Relaxed point defects in HoBiBa2O6 (R-3)

Each is one defect in a periodic cell, named by the atoms that it adds and removes. Nearby atoms may have rearranged, and its site needn't be the most stable one. Unless it was free, the lattice is the bulk crystal's, which may come from another functional.

O in place of one Bi atom (Ba12Bi5Ho6O37, charge -1, atomic moments summing to 1.9 μB), loosely relaxed in r2SCAN:
60
Lattice="0 3.5065 9.8595 0 10.5194 0 -9.1101 5.2597 0" pbc="T T T"
Ho -0.009 0.063 0.048
Ho -6.021 10.487 0.023
Ba -9.09 12.27 0.963
O -0.329 1.859 1.228
O -4.547 4.195 1.202
Ba -6.037 6.991 1.226
O -3.173 7.065 1.163
O -7.511 9.369 1.228
O -1.474 9.428 1.181
Ba -3.078 12.271 1.225
O -1.378 4.609 1.259
O -6.386 12.31 1.309
O -7.502 15.08 1.319
O -4.424 9.84 1.357
Bi -2.979 8.774 2.447
Bi 0.001 3.534 2.461
Bi -6.121 14.043 2.486
O -4.669 12.971 3.526
O -5.771 5.25 3.633
O -7.718 7.713 3.595
O -4.555 8.069 3.644
O -8.789 10.526 3.629
O -1.566 2.909 3.716
Ba -3.035 5.289 3.713
O -1.629 7.777 3.725
Ba -6.035 10.515 3.667
O -2.79 10.497 3.666
O -7.622 13.468 3.878
Ba -0.016 10.583 4.003
Ho -6.075 7.028 4.909
Ho -9.102 12.182 4.903
Ho -3.11 12.327 4.902
O -1.49 5.875 6.094
Ba -3.149 8.818 6.088
O -6.319 8.875 6.129
O -4.595 11.204 6.063
O -7.492 16.57 6.106
O -4.42 6.369 6.234
O -1.577 11.62 6.185
O -3.406 14.113 6.162
Ba -9.103 8.506 6.26
O -7.525 11.667 6.337
Ba -6.227 14.176 6.28
O -0.418 8.764 6.45
Bi -3.034 5.267 7.385
O -0.478 9.849 7.379
Bi -6.074 10.544 7.39
O -1.483 9.598 8.362
O -1.634 4.177 8.52
Ba -6.301 6.859 8.486
O -4.598 9.469 8.471
Ba -2.885 12.219 8.517
O -2.718 6.919 8.645
O -5.721 12.195 8.644
O -7.577 9.852 8.691
Ba -9.055 12.278 8.669
O -7.618 14.674 8.686
O -4.587 15.152 8.667
O -8.989 17.567 8.675
Ho -3.116 8.678 9.851

O in place of one Bi atom (Ba12Bi5Ho6O37, charge -3), loosely relaxed in r2SCAN:
60
Lattice="0 3.5065 9.8595 0 10.5194 0 -9.1101 5.2597 0" pbc="T T T"
Ho -6.003 10.485 0.022
Ho -9.108 5.309 0.057
Ba -9.063 12.287 0.82
O -3.136 7.099 1.116
O -0.272 1.919 1.201
O -1.307 4.673 1.207
Ba -6.006 7.001 1.216
Ba -3.031 12.278 1.22
O -4.444 4.171 1.298
O -7.414 9.365 1.342
O -6.384 12.33 1.284
O -7.394 15.146 1.253
O -1.386 9.501 1.352
O -4.34 9.898 1.359
Bi -0.007 3.551 2.458
Bi -2.971 8.776 2.457
Bi -6.131 14.05 2.481
O -1.714 2.947 3.542
O -5.764 5.266 3.609
O -4.597 8.06 3.572
O -4.779 12.927 3.571
Ba -3.063 5.296 3.701
O -7.808 7.699 3.676
O -8.808 10.497 3.671
Ba -6.045 10.507 3.677
O -1.701 7.705 3.761
O -2.827 10.447 3.767
O -7.695 13.502 3.827
Ba -0.064 10.615 4.135
Ho -0.009 6.93 4.914
Ho -6.081 7.022 4.896
Ho -3.119 12.359 4.903
O -1.456 5.783 6.111
Ba -3.138 8.773 6.109
O -6.26 8.884 6.101
O -1.505 11.924 6.088
O -3.507 14.159 6.131
O -7.416 16.503 6.076
O -4.378 6.408 6.199
O -4.485 11.172 6.176
Ba -9.045 8.568 6.325
O -7.453 11.641 6.268
Ba -6.301 14.169 6.323
O -0.354 8.579 6.446
O -0.851 9.81 7.118
Bi -3.05 5.262 7.385
Bi -6.048 10.531 7.404
O -1.497 9.529 8.407
Ba -2.738 12.177 8.44
Ba -6.439 6.803 8.468
O -4.682 9.377 8.538
O -1.693 4.158 8.564
O -7.62 9.874 8.633
O -4.62 15.19 8.649
O -2.709 6.902 8.653
O -5.695 12.142 8.701
Ba -9.023 12.339 8.681
O -7.585 14.587 8.701
O -9.005 17.61 8.755
Ho -3.1 8.676 9.841

O in place of one Bi atom (Ba12Bi5Ho6O37, charge -5), loosely relaxed in r2SCAN:
60
Lattice="0 3.5065 9.8595 0 10.5194 0 -9.1101 5.2597 0" pbc="T T T"
Ho -9.038 5.383 0.012
Ba -8.996 12.364 0.98
O -0.287 1.892 1.246
Ba -6.057 7.018 1.206
O -3.343 7.108 1.156
O -1.429 9.461 1.167
O -6.29 12.328 1.236
Ba -2.98 12.302 1.217
O -7.365 15.125 1.241
O -1.349 4.674 1.328
O -7.431 9.391 1.256
O -4.361 4.114 1.361
O -4.344 9.957 1.407
Bi -2.952 8.775 2.397
Bi -9.092 8.793 2.45
Bi -6.048 14.034 2.452
O -1.596 7.6 3.509
O -1.657 2.921 3.612
O -5.734 5.238 3.626
Ba -3.004 5.248 3.65
O -7.709 7.68 3.611
O -4.544 8.108 3.607
O -4.729 12.901 3.613
O -8.717 10.412 3.681
O -2.709 10.433 3.712
Ba -6.014 10.514 3.708
O -7.624 13.403 3.681
Ba -9.097 15.8 4.261
Ho -6.028 7.037 4.887
Ho -9.042 12.214 4.885
Ho -3.05 12.296 4.942
Ba -2.91 8.679 5.922
O -1.46 5.808 6.031
O -0.3 8.608 6.077
O -6.319 8.849 6.133
O -4.447 11.041 6.141
O -1.416 11.828 6.086
O -7.337 16.506 6.073
O -4.345 6.367 6.171
O -7.337 11.645 6.201
O -3.418 14.112 6.165
Ba -9.039 8.581 6.285
Ba -6.245 14.16 6.267
Bi -2.998 5.279 7.368
Bi -6.02 10.502 7.432
O -2.491 9.837 8.054
Ba -9.075 12.63 8.45
O -1.596 4.252 8.527
Ba -6.385 6.761 8.453
Ba -2.635 12.27 8.478
O -2.684 6.956 8.605
O -7.731 10.127 8.604
O -7.454 14.653 8.614
O -5.564 12.167 8.65
O -4.506 15.169 8.674
O -8.873 17.726 8.681
O -5.059 9.209 8.787
O -1.32 9.779 8.933
Ho -3.112 8.755 9.811
Ho -5.957 13.975 9.855

O in place of one Bi atom (Ba12Bi5Ho6O37, charge +2, atomic moments summing to 2.5 μB), loosely relaxed in r2SCAN:
60
Lattice="0 3.5065 9.8595 0 10.5194 0 -9.1101 5.2597 0" pbc="T T T"
Ho -0.011 0.079 0.032
Ho -3.109 5.206 0.005
Ho -5.999 10.5 0.055
O -3.127 7.094 1.135
Ba -9.084 12.282 1.123
O -0.236 1.829 1.245
Ba -6.05 7.013 1.196
O -7.544 9.465 1.25
Ba -3.044 12.278 1.23
O -7.463 15.04 1.244
O -4.492 4.226 1.277
O -1.385 4.567 1.253
O -1.404 9.476 1.292
O -4.367 9.809 1.279
O -6.268 12.326 1.285
Bi -2.989 8.754 2.449
Bi -0.007 3.521 2.471
Bi -6.09 14.035 2.484
O -7.742 7.71 3.645
O -4.596 8.033 3.606
O -1.533 2.795 3.737
O -5.887 5.212 3.679
Ba -3.048 5.237 3.706
O -1.655 7.731 3.698
O -8.874 10.473 3.71
Ba -6.063 10.531 3.697
O -2.839 10.452 3.7
Ba -0.014 10.516 3.665
O -4.662 13.002 3.652
O -7.661 13.383 3.741
Ho -0.012 6.948 4.887
Ho -6.067 7.052 4.855
Ho -3.1 12.267 4.897
Ba -3.21 8.713 6.096
O -6.277 8.881 6.106
O -1.493 5.981 6.179
O -4.514 6.224 6.206
Ba -9.082 8.726 6.227
O -4.518 11.234 6.176
O -3.176 14.021 6.214
Ba -6.096 14.05 6.225
O -0.427 9.064 6.287
O -1.325 11.277 6.307
O -7.516 11.64 6.271
O -7.366 16.488 6.355
O -0.661 10.197 7.142
Bi -3.042 5.246 7.396
Bi -6.084 10.547 7.394
O -1.594 9.815 8.178
O -1.642 4.23 8.59
Ba -6.123 6.99 8.62
O -2.848 6.96 8.598
Ba -0.029 7.005 8.616
O -4.681 9.478 8.557
O -7.648 9.833 8.594
Ba -3.037 12.295 8.631
O -4.612 15.08 8.612
O -5.834 12.214 8.651
O -7.771 14.606 8.688
O -8.875 17.482 8.704

O in place of one Bi atom (Ba12Bi5Ho6O37, charge -2, atomic moments summing to 1 μB), loosely relaxed in r2SCAN:
60
Lattice="0 3.5065 9.8595 0 10.5194 0 -9.1101 5.2597 0" pbc="T T T"
Ho -6.011 10.491 0.013
Ho -0.009 0.036 0.058
Ba -9.08 12.315 0.902
O -3.109 7.101 1.117
O -0.287 1.916 1.202
O -1.325 4.654 1.212
Ba -6.029 7.001 1.211
Ba -3.052 12.28 1.22
O -4.451 4.188 1.291
O -7.434 9.384 1.309
O -4.335 9.86 1.274
O -6.37 12.329 1.273
O -7.404 15.139 1.259
O -1.362 9.487 1.391
Bi 0.001 3.55 2.458
Bi -2.979 8.777 2.453
Bi -6.123 14.052 2.473
O -1.641 2.921 3.633
O -5.759 5.254 3.617
O -4.617 8.071 3.554
O -8.818 10.538 3.63
O -4.753 12.953 3.579
Ba -3.043 5.291 3.72
O -7.781 7.715 3.659
Ba -6.051 10.514 3.662
O -2.889 10.486 3.692
O -1.715 7.754 3.813
O -7.682 13.487 3.821
Ba -0.054 10.589 4.04
Ho -0.002 6.924 4.912
Ho -6.084 7.015 4.896
Ho -3.117 12.331 4.9
Ba -3.156 8.837 6.083
O -6.304 8.867 6.123
O -4.568 11.2 6.117
O -1.579 11.602 6.113
O -7.439 16.508 6.082
O -1.419 5.827 6.164
O -4.352 6.382 6.16
O -3.394 14.117 6.164
Ba -0.01 3.15 6.348
O -7.481 11.684 6.294
Ba -6.231 14.176 6.267
O -0.415 8.758 6.429
Bi -3.036 5.271 7.39
O -0.46 9.836 7.386
Bi -6.08 10.534 7.396
O -1.511 9.596 8.323
Ba -6.423 6.823 8.468
O -4.637 9.44 8.511
Ba -2.815 12.199 8.479
O -1.714 4.167 8.605
O -2.717 6.923 8.649
O -7.629 9.86 8.637
O -4.648 15.19 8.606
O -5.714 12.16 8.677
Ba -9.049 12.276 8.665
O -7.629 14.584 8.673
O -9.022 17.584 8.749
Ho -3.108 8.674 9.855

O in place of one Bi atom (Ba12Bi5Ho6O37, charge -4, atomic moments summing to 0.9 μB), loosely relaxed in r2SCAN:
60
Lattice="0 3.5065 9.8595 0 10.5194 0 -9.1101 5.2597 0" pbc="T T T"
Ho -9.059 5.36 0.031
Ho -5.994 10.502 0.002
O -3.263 7.126 1.094
Ba -9.01 12.398 1.094
O -0.289 1.921 1.204
Ba -6.041 7.024 1.192
O -7.439 9.386 1.237
O -1.417 9.5 1.236
Ba -2.982 12.29 1.22
O -7.352 15.125 1.222
O -4.378 4.131 1.314
O -1.405 4.646 1.341
O -4.33 9.92 1.331
O -6.299 12.329 1.26
Bi -9.084 8.789 2.449
Bi -2.965 8.777 2.41
Bi -6.049 14.045 2.456
O -1.625 7.605 3.536
O -5.732 5.239 3.62
O -7.697 7.677 3.584
O -4.564 8.097 3.576
O -8.725 10.46 3.607
O -4.709 12.92 3.598
O -1.589 2.883 3.691
Ba -3.002 5.237 3.678
O -2.769 10.444 3.712
Ba -6.029 10.509 3.69
O -7.635 13.421 3.682
Ba -0.01 10.521 4.229
Ho -6.035 7.039 4.879
Ho -9.064 12.206 4.896
Ho -3.083 12.3 4.944
O -1.439 5.746 6.03
Ba -2.925 8.718 5.984
O -4.335 6.37 6.142
O -0.306 8.6 6.083
O -6.321 8.858 6.104
O -7.382 16.544 6.066
O -4.443 11.068 6.155
O -7.353 11.636 6.194
O -1.502 11.705 6.168
O -3.419 14.094 6.196
Ba -9.066 8.485 6.324
Ba -6.29 14.19 6.273
Bi -3.003 5.295 7.36
Bi -6.024 10.502 7.395
O -2.178 9.998 8.081
Ba -6.422 6.784 8.463
O -2.655 7.025 8.523
Ba -9.013 12.505 8.456
O -1.623 4.269 8.562
O -7.673 9.995 8.594
O -5.659 12.181 8.634
Ba -2.836 12.397 8.554
O -7.488 14.67 8.61
O -4.876 9.282 8.663
O -4.518 15.202 8.676
O -8.945 17.688 8.715
O -1.126 9.627 8.916
Ho -3.097 8.73 9.827

Ba in place of one Ho atom (Ba13Bi6Ho5O36, charge -1), loosely relaxed in r2SCAN:
60
Lattice="0 3.5065 9.8595 0 10.5194 0 -9.1101 5.2597 0" pbc="T T T"
Ba 0 -0.001 -0.001
Ho -3.033 5.26 0.028
Ba -6.078 7.078 1.208
O -7.538 9.453 1.242
Ba -3.109 12.225 1.199
Ba -9.062 12.255 1.211
O -6.297 12.314 1.245
O -0.433 1.986 1.32
O -4.377 4.075 1.288
O -1.365 4.72 1.342
O -3.411 6.999 1.312
O -1.536 9.187 1.309
O -4.448 9.794 1.275
O -7.209 15.152 1.354
Bi -0.019 3.577 2.501
Bi -3.093 8.717 2.513
Bi -6.001 14.005 2.507
O -7.741 7.7 3.635
O -7.687 13.386 3.646
Ba -3.033 5.255 3.7
O -4.687 8.144 3.714
O -8.805 10.499 3.708
Ba -6.065 10.517 3.691
O -2.773 10.479 3.658
Ba 0.001 10.516 3.694
O -4.688 12.871 3.652
O -1.549 2.948 3.813
O -5.727 5.164 3.77
O -1.74 7.66 3.752
Ho -6.107 7.001 4.926
Ho 0.001 7.011 4.929
Ho -3.006 12.283 4.927
O -7.564 16.335 6.043
O -0.306 8.785 6.145
O -4.423 11.138 6.142
O -7.369 11.623 6.102
O -3.385 14.118 6.088
Ba -0.002 3.514 6.159
O -1.427 5.898 6.205
O -4.426 6.411 6.204
O -6.339 8.803 6.197
Ba -3.046 8.763 6.166
O -1.37 11.582 6.216
Ba -6.083 14.026 6.153
Bi -3.108 5.28 7.348
Bi -6.018 10.566 7.342
Bi -9.093 15.704 7.354
O -1.899 4.131 8.498
O -7.576 10.097 8.547
O -5.7 12.284 8.543
O -7.745 14.566 8.513
O -8.681 17.302 8.528
O -2.814 6.97 8.611
Ba -0.051 7.031 8.635
O -4.666 9.489 8.581
O -1.576 9.831 8.61
O -4.732 15.208 8.568
Ba -6.003 7.058 8.656
Ba -3.032 12.204 8.652
Ho -6.079 14.025 9.827

Ba in place of one Bi atom (Ba13Bi5Ho6O36, charge -3), relaxed in r2SCAN:
60
Lattice="0 3.5065 9.8595 0 10.5194 0 -9.1101 5.2597 0" pbc="T T T"
Ho -9.099 5.304 0.032
Ho -3.089 5.256 0.041
Ho -6.044 10.47 0.053
Ba -0.028 7.027 1.109
O -1.492 9.379 1.14
O -4.556 4.036 1.174
O -1.288 4.608 1.185
Ba -6.094 6.983 1.231
O -6.43 12.328 1.236
Ba -3.025 12.274 1.21
O -0.263 1.846 1.261
O -4.344 9.884 1.342
O -3.447 6.977 1.403
O -7.36 9.341 1.438
O -7.553 15.186 1.476
Bi 0 3.503 2.464
Bi -3.003 8.754 2.464
Bi -6.109 14.034 2.462
O -1.56 7.6 3.449
O -1.748 2.925 3.493
O -5.67 5.289 3.528
O -4.766 12.906 3.583
Ba -3.019 5.284 3.695
O -7.826 7.655 3.745
O -8.847 10.421 3.665
Ba -6.086 10.517 3.716
O -2.679 10.46 3.69
O -4.557 8.238 3.754
O -7.617 13.409 3.787
Ba -9.084 15.758 3.813
Ho -6.021 7.014 4.885
Ho -0.013 6.964 4.893
Ho -3.067 12.319 4.873
O -7.137 16.238 6.004
O -1.435 5.731 6.087
O -4.282 6.436 6.147
O -0.6 8.536 6.061
O -1.451 12.017 6.087
O -3.457 14.145 6.1
Ba -9.045 8.774 6.224
O -6.315 8.812 6.205
Ba -3.097 8.823 6.222
O -4.51 11.182 6.172
O -7.456 11.556 6.225
Ba -6.09 13.953 6.226
Bi -3.038 5.261 7.349
Bi -6.073 10.517 7.435
Ba 0 10.517 7.39
O -1.658 4.221 8.562
Ba -6.013 6.956 8.557
O -2.795 6.967 8.58
Ba -0.067 6.998 8.564
O -4.818 9.347 8.632
Ba -3.02 12.342 8.56
O -4.604 15.115 8.61
O -7.672 10.045 8.703
O -5.656 12.155 8.681
O -7.672 14.28 8.715
O -8.511 17.765 8.714
O -1.953 10.066 8.809

Ba in place of one Bi atom (Ba13Bi5Ho6O36, charge -2, atomic moments summing to 1 μB), relaxed in r2SCAN:
60
Lattice="0 3.5065 9.8595 0 10.5194 0 -9.1101 5.2597 0" pbc="T T T"
Ho -9.098 5.305 0.024
Ho -3.081 5.26 0.039
Ho -6.026 10.485 0.017
O -4.607 4.079 1.094
O -1.539 9.428 1.143
Ba -6.118 7.024 1.239
Ba -0.03 7.017 1.231
O -7.584 9.432 1.173
O -6.426 12.328 1.212
Ba -3.033 12.277 1.224
O -0.312 1.832 1.277
O -1.477 4.539 1.377
O -3.481 7.01 1.382
O -4.454 9.855 1.429
O -7.567 15.157 1.471
Bi -6.093 14.031 2.442
Bi -0.001 3.504 2.466
Bi -3.018 8.753 2.482
O -1.549 7.615 3.449
O -5.642 5.255 3.548
O -4.651 12.935 3.494
O -7.637 7.726 3.554
O -8.799 10.443 3.642
Ba -2.998 5.243 3.694
Ba -6.078 10.512 3.702
O -2.685 10.458 3.71
Ba -9.08 15.757 3.721
O -1.526 2.836 3.756
O -4.507 8.193 3.832
O -7.567 13.348 3.782
Ho -6.032 7.011 4.891
Ho -0.013 6.962 4.908
Ho -3.082 12.3 4.91
O -7.411 16.235 5.74
O -1.512 5.777 6.023
O -4.634 11.179 6.04
O -0.593 8.573 6.063
Ba -6.098 13.982 6.139
O -3.457 14.155 6.106
Ba -0.012 3.49 6.203
O -6.397 8.782 6.228
Ba -3.122 8.783 6.171
O -4.446 6.376 6.29
O -7.535 11.551 6.299
O -1.668 11.932 6.382
Bi -3.03 5.266 7.372
Bi -6.081 10.515 7.417
Ba -9.107 15.772 7.408
O -7.444 14.337 8.402
O -1.582 4.232 8.498
O -4.658 9.404 8.49
Ba -5.988 7.001 8.607
O -2.712 7.002 8.557
Ba -9.1 12.274 8.593
Ba -3.01 12.314 8.647
O -5.643 12.141 8.681
O -4.485 15.122 8.74
O -8.515 17.78 8.651
O -7.593 10.012 8.778
O -1.694 10.07 9.073

Ho in place of one O atom (Ba12Bi6Ho7O35, charge +3), loosely relaxed in r2SCAN:
60
Lattice="0 3.5065 9.8595 0 10.5194 0 -9.1101 5.2597 0" pbc="T T T"
O -2.799 7.471 0.921
Ba -5.21 7.135 1.041
O -7.426 8.938 1.064
O -4.585 4.36 1.238
Ba -3.304 12.251 1.231
O -6.313 12.383 1.166
Ba -0.007 7.07 1.276
O -4.461 9.818 1.349
O -7.579 15.278 1.426
Ho -7.962 6.925 1.522
O -1.382 10.116 1.467
O -1.669 5.059 1.568
Bi -0.451 3.694 2.481
Bi -2.907 8.922 2.465
Bi -6.104 14.062 2.467
O -7.745 7.424 3.505
O -1.519 7.824 3.566
O -4.488 7.948 3.598
O -4.7 12.928 3.553
O -8.761 10.414 3.662
Ba -6.043 10.482 3.696
O -7.63 13.254 3.663
O -5.862 5.113 3.83
Ba -3.183 5.337 3.849
O -2.893 10.445 3.843
O -1.731 3.047 3.964
Ba -0.061 10.316 3.965
Ho -0.01 6.938 4.891
Ho -6.101 6.988 4.919
Ho -3.142 12.29 4.952
Ba -0.062 3.47 6.039
O -1.569 5.976 6.122
O -0.168 8.74 6.126
Ba -3.078 8.769 6.125
O -4.636 11.168 6.132
O -1.421 11.526 6.247
Ba -6.126 13.975 6.163
O -3.405 14.067 6.228
O -7.56 16.47 6.216
O -4.48 6.367 6.33
O -6.42 8.768 6.256
O -7.61 11.452 6.32
Bi -3.072 5.238 7.411
Bi 0.001 10.424 7.369
Bi -6.128 10.486 7.437
O -1.542 4.165 8.414
Ba -0.018 7.042 8.399
Ba -3.053 12.273 8.401
O -4.637 9.461 8.526
O -1.553 9.625 8.476
O -7.721 14.635 8.548
Ba -6.036 6.932 8.601
O -5.724 12.208 8.566
O -4.571 15.059 8.704
O -8.898 17.266 8.722
O -2.735 6.813 8.8
O -7.63 9.986 9.042
Ho -0.092 13.77 9.617
Ho -2.976 8.702 9.76
Ho -6.133 13.951 9.852

Ho in place of one O atom (Ba12Bi6Ho7O35, charge +5), loosely relaxed in r2SCAN:
60
Lattice="0 3.5065 9.8595 0 10.5194 0 -9.1101 5.2597 0" pbc="T T T"
Ba -5.233 7.317 0.624
O -4.172 9.708 1.035
O -1.364 4.345 1.094
O -4.746 4.387 1.174
O -2.746 7.184 1.216
Ba -9.109 12.215 1.231
Ba -3.176 12.325 1.191
O -7.445 8.834 1.333
O -6.241 12.207 1.339
O -7.869 14.896 1.44
O -0.41 1.468 1.543
Ho -7.462 6.502 2.072
Bi -0.157 3.511 2.513
Bi -6.17 13.987 2.472
Bi -3.136 8.743 2.589
O -2.836 10.583 3.435
O -6.23 5.356 3.496
O -8.909 10.533 3.501
O -4.774 8.012 3.562
O -1.699 2.983 3.748
O -1.606 7.938 3.707
Ba -6.169 10.547 3.724
O -4.661 13.225 3.672
Ba -3.218 5.233 3.765
O -7.989 7.603 3.833
O -7.59 13.221 3.797
Ba -0.173 10.256 4.096
Ho -3.115 12.253 4.886
Ho -0.047 6.913 4.967
Ho -6.159 6.977 5.05
O -4.651 11.119 5.969
Ba -0.135 3.442 6.094
O -1.589 5.881 6.108
O -4.498 6.139 6.104
O -1.466 11.387 6.171
Ba -6.114 13.946 6.171
O -6.407 8.678 6.338
Ba -3.048 8.695 6.261
O -0.157 8.674 6.295
O -7.654 11.306 6.263
O -3.242 13.949 6.262
O -7.565 16.369 6.286
Bi -6.101 10.468 7.333
Bi -3.115 5.207 7.375
Bi -0.028 10.433 7.464
O -4.516 9.567 8.422
Ba -2.962 12.244 8.362
O -5.842 12.274 8.426
O -2.965 6.951 8.533
O -1.694 4.276 8.638
Ba -6.089 6.98 8.632
Ba -0.018 6.971 8.577
O -1.605 9.718 8.578
O -4.692 15.104 8.615
O -9.108 17.446 8.646
O -7.808 14.721 8.781
O -7.433 9.844 8.982
Ho -0.009 3.516 9.667
Ho -2.987 8.656 9.805
Ho -6.082 14.009 9.82

Ho in place of one O atom (Ba12Bi6Ho7O35, charge +4, atomic moments summing to 0.9 μB), loosely relaxed in r2SCAN:
60
Lattice="0 3.5065 9.8595 0 10.5194 0 -9.1101 5.2597 0" pbc="T T T"
Ba -5.198 7.345 0.718
O -4.293 9.741 1.019
O -4.751 4.316 1.137
O -1.357 4.305 1.072
Ba -0.017 6.937 1.223
Ba -3.202 12.309 1.2
O -2.785 6.972 1.252
O -7.484 8.809 1.302
O -6.275 12.202 1.357
O -7.905 14.87 1.446
O -0.463 1.444 1.562
Ho -7.508 6.486 2.003
Bi -0.153 3.518 2.517
Bi -2.986 8.797 2.517
Bi -6.175 13.988 2.47
O -6.2 5.403 3.413
O -4.665 8.063 3.546
O -8.844 10.542 3.476
O -2.91 10.642 3.541
Ba -3.188 5.324 3.717
Ba -6.06 10.531 3.704
O -4.673 13.243 3.685
O -1.686 3.046 3.783
O -7.979 7.588 3.801
O -7.581 13.264 3.827
O -1.621 7.856 3.854
Ba -0.195 10.25 4.092
Ho -3.113 12.295 4.899
Ho -0.021 6.894 4.973
Ho -6.116 7.003 4.987
O -4.639 11.154 6.027
Ba -0.101 3.43 6.098
O -1.534 5.82 6.137
O -4.471 6.155 6.057
Ba -3.056 8.711 6.203
O -1.445 11.42 6.169
Ba -6.114 13.953 6.176
O -6.375 8.686 6.319
O -0.124 8.673 6.295
O -7.641 11.293 6.299
O -3.273 13.948 6.306
O -7.552 16.389 6.257
Bi -3.119 5.21 7.367
Bi -0.021 10.438 7.446
Bi -6.098 10.465 7.369
Ba -2.993 12.22 8.362
O -2.946 6.945 8.5
O -4.541 9.557 8.458
O -1.62 9.725 8.537
O -5.862 12.27 8.451
Ba -6.103 6.996 8.608
Ba -0.021 6.969 8.572
O -4.745 15.157 8.58
O -9.104 17.445 8.637
O -1.748 4.244 8.672
O -7.837 14.729 8.783
O -7.461 9.822 9.023
Ho -0.062 3.491 9.677
Ho -2.986 8.651 9.795
Ho -6.082 14.02 9.811

Ho in place of one O atom (Ba12Bi6Ho7O35, charge +2, atomic moments summing to 1 μB), loosely relaxed in r2SCAN:
60
Lattice="0 3.5065 9.8595 0 10.5194 0 -9.1101 5.2597 0" pbc="T T T"
Ho -6.129 10.461 0.04
Ba -5.183 7.29 0.678
O -2.728 7.38 0.964
O -4.561 4.312 1.214
O -4.306 9.827 1.154
O -6.226 12.318 1.247
Ba -3.237 12.268 1.208
O -1.452 4.886 1.334
Ba -0.011 7.091 1.258
O -7.662 15.003 1.36
O -7.069 8.97 1.503
O -1.414 10.045 1.56
Ho -7.475 6.675 2.029
Bi -0.254 3.557 2.396
Bi -6.122 14.044 2.439
Bi -2.967 8.876 2.456
O -6.087 5.463 3.342
O -4.605 7.924 3.471
O -1.606 7.807 3.624
O -8.852 10.408 3.624
O -1.809 2.99 3.721
Ba -3.143 5.323 3.687
Ba -6.07 10.441 3.67
O -4.737 13.149 3.693
O -7.62 13.309 3.719
O -3.039 10.433 3.814
O -8.027 7.42 3.908
Ba -0.197 10.264 4.023
Ho -0.031 6.926 4.882
Ho -3.121 12.3 4.909
Ho -6.117 6.973 4.989
Ba -0.107 3.476 5.961
O -1.57 5.945 6.102
O -6.418 8.782 6.052
Ba -3.08 8.759 6.139
O -4.607 11.208 6.126
O -4.454 6.304 6.212
O -0.197 8.739 6.173
O -1.371 11.531 6.161
Ba -6.104 13.888 6.21
O -3.325 14.038 6.231
O -7.649 11.524 6.274
O -7.414 16.289 6.311
Bi -6.125 10.48 7.349
Bi -3.08 5.24 7.383
Bi -9.098 15.698 7.401
O -4.581 9.348 8.436
O -1.655 9.762 8.411
Ba -2.965 12.302 8.363
O -1.606 4.216 8.489
Ba -0.021 6.973 8.479
O -5.727 12.342 8.497
Ba -6.039 6.931 8.625
O -4.643 15.133 8.649
O -8.891 17.415 8.595
O -2.765 6.85 8.71
O -7.86 14.646 8.756
O -7.908 10.251 9.709
Ho -0.127 13.869 9.749
Ho -2.945 8.693 9.757

Ho in place of one Ba atom (Ba11Bi6Ho7O36, charge +1), loosely relaxed in r2SCAN:
60
Lattice="0 3.5065 9.8595 0 10.5194 0 -9.1101 5.2597 0" pbc="T T T"
Ho -3.041 5.267 0.023
Ho -9.107 15.782 0.023
Ho -6.077 10.51 0.06
O -0.265 1.872 1.118
O -1.494 9.363 1.112
O -7.377 15.068 1.135
O -4.49 4.124 1.242
O -1.324 4.603 1.249
Ba -6.073 6.973 1.198
Ba -0.039 7.038 1.246
O -3.318 7.084 1.246
Ba -3.013 12.297 1.209
O -7.449 9.355 1.381
O -4.391 9.916 1.387
O -6.409 12.291 1.367
Bi -0.022 3.448 2.48
Bi -2.977 8.783 2.477
Bi -6.119 14.071 2.481
O -1.709 2.905 3.591
O -5.751 5.284 3.601
O -1.64 7.601 3.58
Ba -3.039 5.266 3.676
O -8.026 7.328 3.723
O -4.583 8.196 3.747
O -8.811 10.405 3.736
O -2.338 10.429 3.718
Ba -6.067 10.517 3.697
O -4.807 12.953 3.731
O -7.865 13.793 3.719
Ho -0.004 10.519 4.247
Ho -6.088 7.007 4.902
Ho -0.001 7.023 4.91
Ho -3.026 12.269 4.896
O -0.315 8.954 5.993
O -1.2 11.564 5.985
O -7.599 16.279 5.988
O -6.357 8.812 6.141
Ba -0.035 3.557 6.183
O -1.479 6.015 6.188
O -4.488 6.249 6.216
Ba -3.078 8.712 6.183
O -4.448 11.145 6.156
O -7.416 11.638 6.161
Ba -6.012 14.023 6.19
O -3.205 14.042 6.197
Bi -3.045 5.259 7.402
Bi -6.073 10.526 7.375
Bi -9.104 15.776 7.417
O -1.624 9.879 8.547
O -8.847 17.518 8.515
O -1.638 4.229 8.568
O -2.838 6.972 8.614
O -4.708 9.457 8.581
O -7.675 9.865 8.561
O -5.831 12.226 8.63
O -7.742 14.694 8.584
Ba -6.042 7.03 8.665
Ba -0.008 6.968 8.66
Ba -3.058 12.303 8.665
O -4.613 15.084 8.65
